Relaxed point defects in BiS2 (C2/m)

Each is one defect in a periodic cell, named by the atoms that it adds and removes. Nearby atoms may have rearranged, and its site needn't be the most stable one. Unless it was free, the lattice is the bulk crystal's, which may come from another functional.

Th in place of one Bi atom (Bi15S32Th, charge +1), loosely relaxed in r2SCAN+rVV10:
48
Lattice="-7.9176 -6.0319 -0.0345 0.9418 -6.0319 9.0553 -6.9757 4.0213 9.0208" pbc="T T T"
S -6.952 -4.111 3.073
Bi -9.043 -6.029 3.523
S -4.421 -6.001 4.136
S -4.473 -1.997 4.161
S -10.466 -3.979 4.827
S -2.545 -2.077 4.824
Bi -5.954 -8.048 5.521
Bi -5.97 -4.003 5.533
Bi -5.961 0.001 5.541
S 0.036 -3.962 5.83
S -7.916 -2.058 5.825
S -7.912 -6.035 5.881
S -3.359 -8.036 7.553
S -3.361 -4.018 7.565
S -11.338 -1.984 7.642
S -3.373 -0.008 7.573
Bi -9.426 -8.033 8.058
Bi -1.492 -6.035 8.111
Bi -9.504 -3.99 8.076
Bi -9.496 -0.04 8.071
S -6.05 -6.038 8.506
S -6.08 -2.051 8.528
S -6.038 -10.199 8.56
S -6.008 2.065 8.594
S -7.9 -10.061 9.487
S -7.884 -6.011 9.475
S -7.905 -2.005 9.504
S -7.872 2.068 9.507
Bi -4.509 -7.985 9.913
Bi -4.5 -4.031 9.929
Bi -4.514 -0.068 9.938
Th -12.522 -2.013 10.274
S -10.574 -8.064 10.441
S -2.667 -6.055 10.466
S -10.582 -4.08 10.484
S -10.556 0.041 10.473
S -13.909 -3.902 12.098
S -6.023 -6.059 12.169
S -6.017 -2.016 12.165
Bi -7.991 -0.02 12.412
Bi -8.03 -8.005 12.471
Bi -7.93 -4.03 12.452
S -11.432 -6.068 13.185
S -3.532 -4.031 13.238
S -9.439 -1.969 13.741
S -9.491 -6.041 13.817
Bi -5.018 -2.019 14.601
S -6.983 -4.027 14.911
